Relaxed structures: Pna21 MgSiN2(010) on Pnma Sr2Sn(100)

2 cells of MgSiN2(010) on 1 of Sr2Sn(100), with [100] along [010]; the film is strained by +1.7% and +1.3% in the plane and −1.1% along its normal. The learned potential PET-MAD placed the film on the substrate, for up to three pairs of terminations. DFT then relaxed up to 6 Å on each side of the interface, with the rest of the substrate held and the rest of the film rigid, and the same atoms of each slab alone.

The interface (24 Mg, 48 N, 24 Si, 12 Sn and 24 Sr atoms), relaxed in r2SCAN+rVV10:
132
Lattice="5.3505 0 0 0 10.0776 0 0 0 57.6" pbc="T T F"
Sr 1.34 8.2 7.017
Sr 1.336 4.123 7.499
Sn 4.017 6.237 8.285
Sn 1.341 1.127 8.735
Sr 4.016 9.497 9.453
Sr 4.018 3.242 10.426
Sr 1.345 6.861 10.88
Sr 1.338 0.743 12.044
Sn 1.338 3.962 12.842
Sn 4.013 9 12.822
Sr 4.013 5.782 13.62
Sr 4.013 1.824 14.75
Sr 1.338 8.253 15.108
Sr 1.338 4.296 16.238
Sn 1.338 1.077 17.036
Sn 4.013 6.116 17.016
Sr 4.013 9.335 17.814
Sr 4.013 3.214 18.944
Sr 1.338 6.863 19.302
Sr 1.338 0.743 20.432
Sn 1.338 3.962 21.23
Sn 4.013 9 21.21
Sr 4.013 5.782 22.008
Sr 4.013 1.824 23.138
Sr 1.338 8.253 23.496
Sr 1.338 4.296 24.626
Sn 1.338 1.077 25.424
Sn 4.013 6.116 25.404
Sr 3.985 9.304 26.239
Sr 4.054 3.274 27.326
Sr 1.345 6.791 27.84
Sr 1.278 0.596 28.756
Sn 3.867 8.95 29.623
Sn 1.49 3.866 29.66
Sr 3.935 5.931 30.807
Sr 3.98 1.908 31.045
Mg 2.379 8.852 32.505
Mg 2.061 3.92 32.727
N 2.283 6.758 32.751
N 2.309 1.875 32.852
N 0.223 4.763 33.128
N 0.523 9.727 33.169
Si 0.878 1.256 33.337
Si 0.793 6.331 33.29
N 5.185 2.183 34.308
N 5.216 7.228 34.366
Mg 3.328 1.383 34.537
Si 4.999 3.931 34.527
Mg 3.321 6.459 34.491
Si 5.122 8.966 34.526
N 3.319 4.338 34.702
N 3.43 9.366 34.687
N 0.665 4.34 35.923
N 0.734 9.4 35.944
Si 2.376 3.89 36.1
Si 2.439 8.934 36.082
Mg 0.587 1.441 36.193
Mg 0.595 6.473 36.196
N 2.513 2.152 36.308
N 2.528 7.192 36.293
N 3.016 4.676 37.521
N 3.054 9.71 37.521
Si 3.147 1.368 37.722
Mg 4.955 3.954 37.703
Si 3.145 6.414 37.715
Mg 4.987 8.99 37.697
N 4.846 1.827 37.906
N 4.846 6.866 37.906
N 2.17 1.827 39.123
N 2.17 6.866 39.123
Si 0.469 1.375 39.307
Mg 2.302 3.951 39.329
Si 0.469 6.414 39.307
Mg 2.302 8.989 39.329
N 0.358 4.678 39.496
N 0.358 9.717 39.496
N 5.176 2.155 40.719
N 5.176 7.194 40.719
Mg 3.241 1.428 40.893
Si 5.075 3.893 40.909
Mg 3.241 6.467 40.893
Si 5.075 8.931 40.909
N 3.379 4.34 41.1
N 3.379 9.379 41.1
N 0.703 4.341 42.308
N 0.703 9.38 42.308
Mg 0.566 1.429 42.514
Si 2.399 3.892 42.498
Mg 0.566 6.468 42.514
Si 2.399 8.931 42.498
N 2.501 2.155 42.686
N 2.501 7.194 42.686
N 3.033 4.677 43.911
N 3.033 9.716 43.911
Si 3.145 1.375 44.099
Mg 4.977 3.951 44.078
Si 3.145 6.414 44.099
Mg 4.977 8.99 44.078
N 4.846 1.827 44.283
N 4.846 6.866 44.283
N 2.17 1.827 45.5
N 2.17 6.866 45.5
Si 0.469 1.375 45.685
Mg 2.302 3.951 45.707
Si 0.469 6.414 45.685
Mg 2.302 8.989 45.707
N 0.365 4.678 45.875
N 0.365 9.716 45.875
N 5.192 2.156 47.1
N 5.192 7.195 47.1
Mg 3.252 1.44 47.224
Mg 3.252 6.479 47.224
Si 5.08 3.892 47.289
Si 5.08 8.931 47.289
N 3.376 4.347 47.458
N 3.376 9.386 47.458
N 0.701 4.347 48.693
N 0.701 9.386 48.693
Mg 0.612 1.423 48.944
Si 2.393 3.922 48.869
Mg 0.612 6.462 48.944
Si 2.393 8.961 48.869
N 2.489 2.183 49.049
N 2.489 7.221 49.049
Si 3.439 1.308 50.146
Si 3.439 6.347 50.146
N 3.071 4.718 50.239
N 3.071 9.757 50.239
Mg 4.946 3.888 50.465
Mg 4.946 8.927 50.465
N 4.891 1.872 50.63
N 4.891 6.911 50.63

The strained slab of Pna21 MgSiN2(010) alone (24 Mg, 48 N and 24 Si atoms), relaxed in r2SCAN+rVV10:
96
Lattice="5.3505 0 0 0 10.0776 0 0 0 32" pbc="T T F"
N 2.192 1.867 7.072
N 2.192 6.906 7.072
Mg 2.256 3.886 7.227
Mg 2.256 8.925 7.227
N 0.374 4.707 7.457
N 0.375 9.746 7.457
Si 0.738 1.298 7.553
Si 0.738 6.337 7.553
N 5.133 2.175 8.648
N 5.133 7.214 8.648
Mg 3.258 1.416 8.754
Si 5.043 3.916 8.827
Mg 3.258 6.455 8.754
Si 5.043 8.955 8.827
N 3.349 4.346 9.006
N 3.349 9.385 9.006
N 0.673 4.34 10.24
N 0.673 9.379 10.24
Si 2.377 3.887 10.408
Si 2.377 8.926 10.408
Mg 0.55 1.434 10.472
Mg 0.55 6.473 10.472
N 2.49 2.147 10.594
N 2.49 7.186 10.594
N 3.013 4.669 11.825
N 3.013 9.708 11.825
Si 3.12 1.37 12.011
Mg 4.946 3.945 12.001
Si 3.12 6.408 12.011
Mg 4.946 8.984 12.001
N 4.82 1.823 12.202
N 4.82 6.861 12.202
N 2.144 1.823 13.419
N 2.144 6.862 13.419
Si 0.444 1.371 13.604
Mg 2.276 3.946 13.626
Si 0.444 6.409 13.604
Mg 2.276 8.985 13.626
N 0.332 4.674 13.793
N 0.332 9.713 13.793
N 5.15 2.151 15.016
N 5.15 7.19 15.016
Mg 3.215 1.424 15.19
Si 5.049 3.888 15.205
Mg 3.215 6.463 15.19
Si 5.049 8.927 15.205
N 3.353 4.336 15.396
N 3.353 9.374 15.396
N 0.677 4.337 16.604
N 0.677 9.376 16.604
Mg 0.54 1.425 16.81
Si 2.373 3.888 16.794
Mg 0.54 6.463 16.81
Si 2.373 8.927 16.794
N 2.475 2.151 16.983
N 2.475 7.189 16.983
N 3.008 4.673 18.207
N 3.008 9.712 18.207
Si 3.119 1.371 18.395
Mg 4.951 3.947 18.374
Si 3.119 6.41 18.395
Mg 4.951 8.986 18.374
N 4.82 1.823 18.579
N 4.82 6.861 18.579
N 2.144 1.823 19.797
N 2.144 6.862 19.797
Si 0.444 1.371 19.981
Mg 2.276 3.946 20.003
Si 0.444 6.409 19.981
Mg 2.276 8.985 20.003
N 0.339 4.673 20.172
N 0.339 9.712 20.172
N 5.166 2.152 21.397
N 5.166 7.191 21.397
Mg 3.227 1.435 21.52
Mg 3.227 6.474 21.52
Si 5.054 3.888 21.586
Si 5.054 8.927 21.586
N 3.35 4.342 21.755
N 3.35 9.381 21.755
N 0.675 4.343 22.99
N 0.675 9.381 22.99
Mg 0.587 1.419 23.241
Si 2.368 3.918 23.166
Mg 0.587 6.457 23.241
Si 2.368 8.957 23.166
N 2.463 2.178 23.345
N 2.463 7.217 23.345
Si 3.413 1.304 24.442
Si 3.413 6.343 24.442
N 3.045 4.713 24.536
N 3.045 9.752 24.536
Mg 4.92 3.884 24.762
Mg 4.92 8.923 24.762
N 4.865 1.868 24.927
N 4.865 6.907 24.927

The interface (24 Mg, 48 N, 24 Si, 12 Sn and 24 Sr atoms), relaxed in r2SCAN+rVV10:
132
Lattice="5.3505 0 0 0 10.0776 0 0 0 57.6" pbc="T T F"
Sr 1.34 8.2 7.066
Sr 1.336 4.123 7.548
Sn 4.017 6.237 8.334
Sn 1.341 1.127 8.784
Sr 4.016 9.497 9.502
Sr 4.018 3.242 10.474
Sr 1.345 6.861 10.928
Sr 1.338 0.743 12.093
Sn 1.338 3.962 12.891
Sn 4.013 9 12.871
Sr 4.013 5.782 13.669
Sr 4.013 1.824 14.799
Sr 1.338 8.253 15.157
Sr 1.338 4.296 16.287
Sn 1.338 1.077 17.085
Sn 4.013 6.116 17.065
Sr 4.013 9.335 17.863
Sr 4.013 3.214 18.993
Sr 1.338 6.863 19.351
Sr 1.338 0.743 20.481
Sn 1.338 3.962 21.279
Sn 4.013 9 21.259
Sr 4.013 5.782 22.057
Sr 4.013 1.824 23.187
Sr 1.338 8.253 23.545
Sr 1.338 4.296 24.675
Sn 1.338 1.077 25.473
Sn 4.013 6.116 25.453
Sr 4.022 9.305 26.259
Sr 3.929 3.195 27.333
Sr 1.176 6.788 27.796
Sr 1.429 0.658 28.823
Sn 1.041 3.857 29.603
Sn 4.194 8.914 29.67
Sr 3.641 5.707 30.487
Sr 4.199 1.826 31.338
Mg 0.906 9.083 31.912
N 2.27 0.403 32.594
N 2.652 5.344 32.725
Mg 0.71 4.636 32.762
N 0.748 7.462 33.13
N 0.415 2.621 33.224
Si 2.321 6.877 33.226
Si 1.884 1.821 33.313
N 3.134 2.496 34.307
N 3.386 7.607 34.321
Mg 3.142 9.674 34.37
Mg 3.251 4.584 34.519
Si 5.075 7.1 34.496
Si 4.856 2.05 34.605
N 5.164 5.363 34.664
N 5.006 0.365 34.753
N 0.309 7.888 35.921
N 0.186 2.871 35.977
Si 0.392 4.611 36.113
Mg 2.242 7.182 36.128
Si 0.365 9.635 36.094
Mg 2.132 2.121 36.175
N 2.075 0.006 36.277
N 2.108 5.032 36.286
N 4.764 5.083 37.51
N 4.759 10.061 37.531
Si 3.072 4.607 37.704
Mg 4.9 7.201 37.726
Si 3.051 9.639 37.689
Mg 4.86 2.099 37.76
N 2.949 2.865 37.894
N 2.949 7.903 37.894
N 2.417 0.342 39.117
N 2.417 5.381 39.117
Si 2.316 2.079 39.306
Mg 0.482 4.654 39.291
Si 2.316 7.118 39.306
Mg 0.482 9.692 39.291
N 0.62 2.526 39.497
N 0.62 7.565 39.497
N 3.294 2.528 40.705
N 3.294 7.567 40.705
Si 4.99 2.079 40.895
Mg 3.157 4.654 40.911
Si 4.99 7.118 40.895
Mg 3.157 9.693 40.911
N 5.092 0.341 41.084
N 5.092 5.38 41.084
N 0.274 2.864 42.308
N 0.274 7.903 42.308
Mg 2.217 2.138 42.475
Si 0.386 4.6 42.496
Mg 2.217 7.176 42.475
Si 0.386 9.639 42.496
N 2.087 0.013 42.68
N 2.087 5.052 42.68
N 4.761 0.014 43.897
N 4.761 5.052 43.897
Mg 4.893 2.137 44.104
Si 3.061 4.6 44.082
Mg 4.893 7.176 44.104
Si 3.061 9.639 44.082
N 2.949 2.865 44.271
N 2.949 7.903 44.271
N 2.417 0.342 45.494
N 2.417 5.381 45.494
Si 2.316 2.079 45.684
Mg 0.482 4.654 45.668
Si 2.316 7.118 45.684
Mg 0.482 9.692 45.668
N 0.618 2.532 45.877
N 0.618 7.571 45.877
N 3.29 2.523 47.087
N 3.29 7.562 47.087
Si 4.992 2.075 47.275
Mg 3.165 4.656 47.256
Si 4.992 7.114 47.275
Mg 3.165 9.695 47.256
N 5.111 0.334 47.447
N 5.111 5.373 47.447
N 0.276 2.855 48.698
N 0.276 7.894 48.698
Mg 2.197 2.101 48.899
Si 0.377 4.591 48.883
Mg 2.197 7.14 48.899
Si 0.377 9.63 48.883
N 2.068 0.03 49.068
N 2.068 5.069 49.068
N 4.73 0.059 50.214
Si 3.2 4.376 50.157
N 4.73 5.097 50.214
Si 3.2 9.415 50.157
Mg 4.795 2.075 50.468
Mg 4.795 7.114 50.468
N 2.962 2.835 50.629
N 2.962 7.873 50.629

The strained slab of Pna21 MgSiN2(010) alone (24 Mg, 48 N and 24 Si atoms), relaxed in r2SCAN+rVV10:
96
Lattice="5.3505 0 0 0 10.0776 0 0 0 32" pbc="T T F"
N 2.361 0.26 7.053
N 2.361 5.299 7.053
Mg 0.525 4.54 7.221
Mg 0.525 9.579 7.221
Si 2.128 1.802 7.529
N 0.6 2.526 7.484
Si 2.128 6.841 7.529
N 0.599 7.564 7.484
N 3.263 2.495 8.621
N 3.263 7.534 8.621
Si 4.952 2.015 8.815
Mg 3.13 4.566 8.782
Si 4.952 7.054 8.815
Mg 3.13 9.605 8.782
N 5.052 0.277 8.996
N 5.052 5.316 8.996
N 0.217 2.795 10.252
N 0.217 7.834 10.252
Mg 2.164 2.081 10.434
Si 0.341 4.538 10.417
Mg 2.164 7.12 10.434
Si 0.341 9.576 10.417
N 2.045 4.989 10.6
N 2.045 10.028 10.6
N 4.718 4.999 11.819
N 4.718 10.038 11.819
Mg 4.844 2.075 12.039
Si 3.019 4.547 12.003
Mg 4.844 7.114 12.039
Si 3.019 9.586 12.003
N 2.91 2.809 12.198
N 2.91 7.848 12.198
N 2.377 0.287 13.421
N 2.377 5.326 13.421
Si 2.276 2.024 13.611
Mg 0.442 4.598 13.595
Si 2.276 7.063 13.611
Mg 0.442 9.637 13.595
N 0.58 2.471 13.801
N 0.58 7.51 13.801
N 3.254 2.473 15.01
N 3.254 7.512 15.01
Si 4.95 2.024 15.2
Mg 3.118 4.599 15.215
Si 4.95 7.062 15.2
Mg 3.118 9.638 15.215
N 5.052 0.286 15.388
N 5.052 5.325 15.388
N 0.234 2.809 16.612
N 0.234 7.848 16.612
Mg 2.178 2.082 16.78
Si 0.346 4.545 16.8
Mg 2.178 7.121 16.78
Si 0.346 9.584 16.8
N 2.047 4.997 16.985
N 2.047 10.036 16.985
N 4.722 4.997 18.202
N 4.722 10.036 18.202
Mg 4.854 2.082 18.408
Si 3.021 4.545 18.386
Mg 4.854 7.121 18.408
Si 3.021 9.584 18.386
N 2.91 2.809 18.576
N 2.91 7.848 18.576
N 2.377 0.287 19.798
N 2.377 5.326 19.798
Si 2.276 2.024 19.988
Mg 0.442 4.598 19.972
Si 2.276 7.063 19.988
Mg 0.442 9.637 19.972
N 0.579 2.477 20.181
N 0.579 7.516 20.181
N 3.25 2.468 21.391
N 3.25 7.507 21.391
Si 4.952 2.02 21.579
Mg 3.126 4.601 21.56
Si 4.952 7.059 21.579
Mg 3.126 9.64 21.56
N 5.072 0.279 21.752
N 5.072 5.318 21.752
N 0.237 2.8 23.002
N 0.237 7.838 23.002
Mg 2.158 2.046 23.203
Si 0.338 4.536 23.187
Mg 2.158 7.085 23.203
Si 0.338 9.575 23.187
N 2.029 5.014 23.372
N 2.029 10.052 23.372
N 4.69 0.003 24.518
Si 3.161 4.321 24.462
N 4.69 5.042 24.518
Si 3.161 9.36 24.462
Mg 4.756 2.02 24.773
Mg 4.756 7.059 24.773
N 2.923 2.78 24.933
N 2.923 7.818 24.933
